Relaxed structures from a DFT study of an N vacancy near the interface of SiO2 on GaN(1-100)

They can include metastable forms and reference structures, such as a clean host or a free molecule. Learned potentials proposed many of the starting structures, and made any amorphous part.

A periodic cell (Ga160H8N159O140Si70, charge -1), relaxed in HSE06:
537
Lattice="12.7344 10.3688 0 -12.7344 10.3688 0 -0.7418 0.9081 25.2844" pbc="T T T"
N -1.843 4.71 0.43
N -1.859 15.086 0.413
Ga -1.841 2.738 0.609
N 4.556 4.849 0.648
Ga 1.379 8.058 0.633
N -1.92 9.896 0.62
N -11.289 10.05 0.608
N 1.442 10.047 0.621
Ga -1.853 13.107 0.581
N 4.568 15.206 0.636
Ga 1.382 18.427 0.608
Ga 1.392 2.81 0.705
N -5.026 4.612 0.707
N 1.391 4.761 0.693
Ga -1.809 7.945 0.668
Ga -5.007 8.02 0.698
Ga 7.717 8.027 0.719
N 10.835 9.901 0.658
Ga 1.388 13.171 0.693
N -5.037 14.992 0.701
N 1.385 15.127 0.67
Ga -1.817 18.316 0.659
Ga -8.193 8.06 0.803
Ga 4.525 8.069 0.847
N -8.132 10.018 0.826
Ga 4.576 13.246 0.82
Ga -8.16 13.259 0.815
N -5.062 9.991 0.889
N 4.576 10.024 0.885
N 7.675 9.995 0.934
Ga -5.024 13.074 0.934
Ga 7.717 13.068 0.956
Ga -0.229 0.249 1.51
Ga -0.255 5.436 1.496
Ga -0.253 10.619 1.478
Ga -3.411 15.741 1.548
Ga -0.265 15.807 1.465
N -0.235 2.2 1.587
Ga -3.402 5.368 1.554
Ga 2.954 5.502 1.629
N -3.404 7.315 1.628
N -0.194 7.383 1.609
N -0.251 12.574 1.555
Ga 2.96 15.856 1.595
N -3.404 17.69 1.633
N -0.196 17.76 1.583
Ga -6.573 5.424 1.661
Ga 6.156 5.434 1.665
N -6.586 7.369 1.685
N 2.898 7.445 1.721
N 6.143 7.376 1.706
Ga -3.412 10.586 1.707
Ga 9.33 10.588 1.739
Ga -9.762 10.657 1.699
N -3.354 12.533 1.712
N 9.392 12.531 1.733
N -9.767 12.609 1.696
N 2.963 12.61 1.689
N 2.909 17.799 1.667
Ga -6.604 10.64 1.833
Ga 2.924 10.66 1.775
N -6.638 12.58 1.833
N 6.1 12.582 1.846
Ga 6.119 10.643 1.867
N -0.286 9.975 3.307
N -0.251 15.183 3.337
Ga -0.226 2.836 3.431
N -3.386 4.774 3.424
N -0.22 4.8 3.373
Ga -0.254 13.221 3.395
N -3.402 15.15 3.414
N 2.973 15.196 3.429
Ga -0.21 18.377 3.425
N -0.218 20.343 3.38
Ga -3.371 2.823 3.531
Ga 2.953 2.862 3.517
N 2.957 4.82 3.459
Ga -6.584 7.994 3.525
Ga -3.39 7.975 3.468
Ga -0.202 8.031 3.452
Ga 6.141 8.004 3.546
Ga 9.339 7.978 3.473
N -3.425 9.931 3.501
N 9.338 9.935 3.537
N -9.782 9.976 3.499
Ga -3.385 13.194 3.511
Ga 2.955 13.236 3.503
N -6.592 15.17 3.499
N 6.15 15.168 3.5
Ga 2.935 18.386 3.502
Ga 2.906 8.069 3.563
N -6.606 9.944 3.601
N 2.847 10.026 3.613
N 6.116 9.952 3.633
Ga -6.6 13.221 3.609
Ga 6.135 13.217 3.624
N 1.333 12.668 4.338
Ga -1.804 15.8 4.34
Ga 1.345 15.788 4.335
N -1.778 2.184 4.417
N 1.349 2.199 4.386
Ga -4.968 5.418 4.394
Ga -1.789 5.427 4.354
Ga 4.539 5.442 4.415
Ga 1.353 5.471 4.386
N -8.201 7.379 4.426
N -4.978 7.361 4.418
N -1.787 7.368 4.385
N 4.528 7.385 4.441
N 7.756 7.368 4.428
Ga -11.39 10.613 4.375
Ga -4.986 10.591 4.448
Ga -1.811 10.591 4.355
Ga 10.954 10.594 4.389
N -4.977 12.553 4.442
N -1.798 12.559 4.393
Ga -4.976 15.792 4.395
Ga 4.542 15.8 4.41
N -1.786 17.748 4.388
N 1.348 17.746 4.409
N 1.347 7.432 4.496
Ga -8.208 10.607 4.455
Ga 4.488 10.607 4.495
Ga 7.749 10.593 4.467
Ga 1.123 10.702 4.518
N -8.209 12.56 4.455
N 4.522 12.565 4.457
N 7.767 12.553 4.453
Ga -1.788 2.834 6.243
Ga 1.364 2.825 6.225
N -4.967 4.776 6.234
N -1.779 4.79 6.206
N 1.384 4.773 6.209
N 4.584 4.758 6.238
Ga -1.754 8.012 6.227
N -1.856 9.949 6.186
N -11.367 9.962 6.214
N 10.956 9.959 6.227
Ga -1.811 13.211 6.219
Ga 1.352 13.197 6.201
N -4.967 15.145 6.231
N 4.551 15.125 6.242
N -1.804 15.168 6.189
N 1.369 15.164 6.189
Ga -1.774 18.373 6.235
Ga 1.372 18.373 6.248
Ga -8.187 8.006 6.265
Ga -4.969 7.998 6.255
Ga 4.58 7.98 6.293
Ga 7.771 8.006 6.268
N -4.997 9.949 6.267
N 4.591 9.928 6.292
N -8.196 9.956 6.271
N 7.773 9.957 6.287
Ga 4.513 13.148 6.285
Ga -8.177 13.185 6.274
Ga -4.974 13.192 6.266
Ga 7.761 13.191 6.276
Ga 1.544 8.139 6.377
Ga -0.148 10.66 6.854
Ga -0.185 5.452 7.139
N -3.356 7.362 7.146
Ga 2.875 10.339 7.142
Ga -3.387 10.597 7.142
N 2.902 12.427 7.117
N -0.24 12.618 7.143
Ga -0.215 15.781 7.141
Ga 2.952 15.786 7.133
Ga 6.16 15.771 7.145
N -0.214 2.18 7.158
Ga -3.368 5.415 7.151
Ga 2.985 5.365 7.166
N -6.585 7.357 7.16
N -0.143 7.405 7.175
N 6.188 7.353 7.185
Ga -9.789 10.594 7.162
Ga -6.591 10.59 7.159
Ga 6.159 10.591 7.178
Ga 9.371 10.601 7.162
N -9.782 12.547 7.152
N -6.571 12.545 7.166
N 6.157 12.55 7.166
N -3.387 12.557 7.172
N 9.36 12.559 7.183
Ga -6.56 15.777 7.159
Ga -3.376 15.787 7.152
N -3.357 17.738 7.162
N -0.196 17.738 7.201
N 2.956 17.741 7.199
Ga -0.203 20.963 7.16
N 3.068 7.262 7.283
N -0.162 9.992 8.835
Ga 2.953 13.135 8.926
Ga -0.215 2.831 8.976
N 2.967 4.747 9.005
N -3.368 4.776 8.995
N -0.207 4.788 8.981
Ga -6.585 7.993 8.996
Ga -3.349 8.009 8.97
Ga -0.152 8.045 9.008
Ga 6.161 7.995 9.019
N -6.585 9.944 8.979
N 3.002 9.924 9.048
N 6.169 9.945 9
N -9.773 9.954 8.992
N -3.376 9.963 8.972
N 9.367 9.963 8.994
Ga -9.767 13.172 8.981
Ga -6.562 13.19 8.992
Ga -3.385 13.191 9.008
Ga -0.221 13.194 8.963
Ga 6.169 13.192 8.99
Ga 9.351 13.196 9.02
N -6.553 15.141 8.999
N -3.374 15.144 8.994
N 2.96 15.117 8.955
N 6.179 15.146 8.989
N -0.215 15.159 8.989
Ga -3.353 18.376 8.991
N -0.197 20.317 8.991
Ga 2.996 7.983 9.093
Ga -0.172 18.367 9.053
Ga 2.963 18.377 9.053
N -4.957 7.346 9.847
Ga -1.741 10.601 9.819
N 1.366 12.529 9.849
N -1.791 2.191 9.938
N 1.369 2.157 9.865
Ga -4.956 5.394 9.925
Ga -1.787 5.415 9.935
Ga 1.379 5.441 9.907
Ga 4.572 5.415 9.887
N 7.784 7.344 9.874
N -1.755 7.37 9.92
Ga -11.351 10.563 9.935
Ga -8.174 10.571 9.905
Ga -4.985 10.609 9.858
Ga 1.382 10.559 9.879
Ga 4.574 10.574 9.92
Ga 7.753 10.611 9.881
Ga 10.958 10.599 9.909
N -8.157 12.529 9.873
N 4.57 12.535 9.858
N -4.986 12.566 9.947
N -1.794 12.56 9.923
Ga -4.955 15.76 9.938
Ga -1.796 15.771 9.944
Ga 1.383 15.798 9.894
Ga 4.557 15.778 9.861
N -8.179 7.366 9.972
N 4.587 7.36 10.018
N 7.749 12.569 9.95
N -1.771 17.726 9.953
N 1.406 7.382 10.075
N 1.412 17.748 10.074
Ga 1.384 2.859 11.636
Ga -4.95 8.021 11.627
Ga 1.384 13.22 11.619
N 1.371 4.821 11.72
N 4.576 4.782 11.692
Ga -1.756 8.001 11.739
Ga 7.787 8.023 11.654
N -8.192 9.939 11.724
N -1.76 9.947 11.656
N 1.385 9.92 11.723
N 4.555 9.945 11.748
N 10.961 9.944 11.725
N -5.004 9.964 11.655
N 7.737 9.969 11.682
Ga -8.171 13.197 11.668
Ga 4.557 13.198 11.652
N 1.372 15.186 11.708
N 4.569 15.155 11.669
Ga -1.784 2.842 11.77
N -4.937 4.766 11.79
N -1.816 4.791 11.793
Ga -8.149 8.004 11.833
N -11.34 9.914 11.757
Ga -5.01 13.187 11.807
Ga -1.784 13.201 11.755
Ga 7.723 13.192 11.808
N -4.935 15.13 11.801
N -1.819 15.152 11.797
Ga -1.766 18.364 11.771
Ga 4.598 8.011 11.863
Ga 1.417 8.004 11.992
Ga 1.422 18.363 12.005
Ga -3.382 10.565 12.536
N -9.779 12.58 12.516
N 2.955 12.58 12.507
N -0.157 2.135 12.612
N -6.471 7.32 12.597
N 6.273 7.318 12.629
N -3.395 7.415 12.623
Ga 9.34 10.572 12.594
N -3.382 12.496 12.62
N -0.158 12.506 12.601
N 9.349 12.507 12.636
Ga 6.155 15.731 12.638
Ga 2.993 15.76 12.645
Ga -0.204 5.361 12.742
Ga 2.995 5.398 12.656
Ga -6.585 10.53 12.652
Ga -0.194 10.537 12.652
Ga 6.15 10.534 12.677
Ga -9.763 10.598 12.711
Ga 2.959 10.597 12.693
N -6.631 12.492 12.725
N 6.101 12.5 12.719
Ga -6.574 15.73 12.658
Ga -0.202 15.722 12.736
N -3.398 17.78 12.654
Ga -0.19 20.902 12.689
Ga -3.38 5.435 12.797
Ga -3.378 15.797 12.807
N -0.232 7.316 12.894
N -0.23 17.678 12.902
N 3.118 7.356 13.108
N 3.117 17.72 13.098
H -3.348 12.747 13.607
H 9.378 12.782 13.618
O -3.538 9.768 14.142
Si 2.897 13.212 14.147
O 2.89 14.796 14.146
Si 0.044 2.753 14.239
O -0.185 4.331 14.245
O 2.888 4.431 14.155
Si -6.344 7.957 14.238
Si -3.498 8.177 14.224
O -6.623 9.525 14.175
O 6.125 9.526 14.201
O -0.241 9.616 14.234
O 9.185 9.762 14.19
H -9.844 10.267 14.194
H 2.845 10.26 14.175
Si 0.044 13.119 14.229
Si -9.836 13.216 14.156
O -0.173 14.699 14.239
O -6.738 14.757 14.184
O 5.984 14.768 14.17
Si 6.395 7.956 14.268
Si -6.975 13.189 14.327
Si 5.756 13.199 14.318
Si -3.498 18.538 14.257
O -0.213 19.969 14.262
Si -0.58 8.078 14.49
Si -0.569 18.433 14.505
O -3.282 5.043 14.582
O -3.258 15.415 14.59
O 1.512 2.29 14.779
O -8.46 12.705 14.811
O 1.511 12.653 14.769
O 4.275 12.704 14.805
O -7.504 7.072 14.935
Si 3.648 7.477 14.882
O -4.884 7.604 14.867
O 7.852 7.594 14.903
O -2.12 7.745 14.92
Si 3.653 17.838 14.872
O -2.11 18.114 14.939
O 5.226 7.077 14.959
O -1.072 1.923 15.058
O -1.082 12.307 15.052
O 6.664 12.531 15.441
O -6.08 12.513 15.454
O 0.17 7.407 15.746
O -9.03 8.902 15.674
O 3.696 8.913 15.679
O 2.862 6.447 15.841
O 2.87 16.808 15.833
O 0.18 17.747 15.752
Si -3.383 4.722 16.152
Si -3.373 15.094 16.158
O -4.844 4.155 16.51
O -4.833 14.511 16.488
Si -1.37 2.307 16.592
O -2.363 3.545 16.578
Si -1.361 12.686 16.591
O -2.342 13.934 16.604
Si -5.468 13.088 16.826
Si 7.257 13.093 16.826
O -4.484 11.874 17.15
O 8.238 11.879 17.158
O 0.02 2.74 17.275
O -3.122 5.875 17.252
Si -8.831 9.156 17.278
Si 3.897 9.165 17.283
O 0.04 13.104 17.261
O -3.147 16.254 17.259
Si 0.096 7.598 17.364
O -1.954 11.427 17.404
O 10.768 11.418 17.405
Si 0.106 17.945 17.369
Si 2.784 6.421 17.469
Si 2.799 16.779 17.461
O 0.399 9.17 17.585
O -9.942 10.281 17.633
O 2.794 10.295 17.644
O 0.399 19.52 17.585
O 1.242 6.595 17.918
O 1.26 16.951 17.922
O -9.093 7.702 17.956
O 3.625 7.713 17.962
O -7.452 9.634 18.002
O 5.279 9.632 18.009
O 6.283 13.346 18.072
O -6.423 13.362 18.081
O 3.429 15.461 18.143
O 3.412 5.107 18.161
O -1.254 7.295 18.174
Si -3.365 11.469 18.194
Si 9.361 11.478 18.2
O -1.243 17.636 18.177
Si -11.29 9.98 18.476
Si 1.443 9.995 18.483
Si -2.617 6.555 18.619
Si -2.62 16.923 18.624
Si 0.438 2.505 18.814
O -3.697 10.043 18.789
O 9.024 10.064 18.818
Si 0.439 12.883 18.807
O -11.916 11.331 19.048
O 1.658 3.455 19.12
O -3.795 7.534 19.123
O 0.819 11.345 19.059
O 1.656 13.836 19.117
O -3.781 17.92 19.132
O -3.31 12.619 19.33
O 9.433 12.642 19.323
Si 3.106 14.416 19.345
Si 3.104 4.044 19.351
O -8.57 13.21 19.398
O 4.161 13.211 19.425
Si 5.743 12.949 19.531
Si -6.988 12.955 19.527
Si -7.103 9.871 19.594
Si 5.624 9.863 19.603
O 1.843 9.021 19.681
O 1.856 19.375 19.671
O -0.762 2.937 19.781
Si -4.176 8.923 19.827
Si 8.553 8.929 19.844
O -6.685 11.41 19.824
O 6.038 11.404 19.836
O -0.774 13.321 19.756
O -2.3 5.635 19.939
O -2.312 15.996 19.939
O -5.79 9.009 20.036
O 6.938 9.001 20.044
Si -2.131 2.416 20.434
Si -2.127 12.778 20.426
O -8.42 9.604 20.519
O 4.311 9.583 20.529
O 6.416 13.796 20.742
O 3.112 4.706 20.814
Si -9.81 8.811 20.846
Si 2.914 8.798 20.848
O -6.343 13.8 20.754
O 3.101 15.104 20.795
O 3.318 7.259 20.93
O -1.825 11.295 20.952
O 10.876 11.301 20.97
O 3.35 17.651 20.96
O -4.566 5.349 21.16
O 5.467 5.827 21.235
O -3.303 9.117 21.192
O 9.414 9.12 21.218
O -4.577 15.708 21.159
O 5.477 16.182 21.231
Si -2.965 5.108 21.33
Si -2.976 15.465 21.327
O -2.633 3.527 21.483
Si 3.87 5.906 21.543
O -2.634 13.887 21.477
Si 6.701 15.164 21.55
Si 3.883 16.277 21.541
Si -6.049 15.171 21.554
O -0.677 9.002 21.791
Si -2.019 9.928 21.787
O -0.688 19.385 21.784
Si -2.036 20.302 21.806
O -10.686 9.204 22.133
O 2.052 9.173 22.15
O -2.389 5.783 22.718
O -2.406 16.148 22.714
Si 0.578 9.306 22.811
Si 0.574 19.693 22.793
O 3.469 5.818 23.119
O -12.443 10.905 23.125
O 0.3 10.887 23.14
O 3.484 16.158 23.114
O -6.036 15.069 23.175
O 6.719 15.051 23.17
O -2.239 10.442 23.291
O 10.498 10.444 23.317
O -4.559 11.057 23.804
O 8.185 11.049 23.856
O -7.339 11.087 23.881
O 5.396 11.06 23.944
O -10.131 11.282 23.854
O 2.612 11.252 23.879
O -4.463 6.609 23.962
O -4.481 16.998 23.951
Si -2.858 6.474 24.12
O -7.106 6.808 24.132
O 5.609 6.831 24.139
Si -2.876 16.85 24.109
O 0.553 18.828 24.149
O 0.554 8.449 24.173
Si -5.832 5.854 24.263
Si -3.027 11.412 24.273
Si 9.719 11.415 24.305
Si -11.661 11.68 24.276
Si 1.084 11.663 24.291
Si -5.85 16.245 24.261
O -2.67 2.608 24.38
O 0.766 2.872 24.382
Si 4.02 6.638 24.39
O -2.296 7.931 24.388
O -2.687 12.976 24.354
O 0.779 13.226 24.376
Si 4.039 16.986 24.377
O -2.308 18.306 24.376
O -9.254 8.096 24.521
H -5.709 8.73 24.467
H 7.016 8.742 24.488
Si -5.904 11.546 24.536
Si -8.728 11.685 24.508
O 3.46 8.113 24.559
Si 6.833 11.539 24.578
Si 4 11.667 24.553
O -8.686 13.278 24.556
O 4.055 13.259 24.566
O -5.819 13.117 24.657
O 6.92 13.112 24.678
H 0.682 6.009 25.014
H 0.679 16.367 24.989
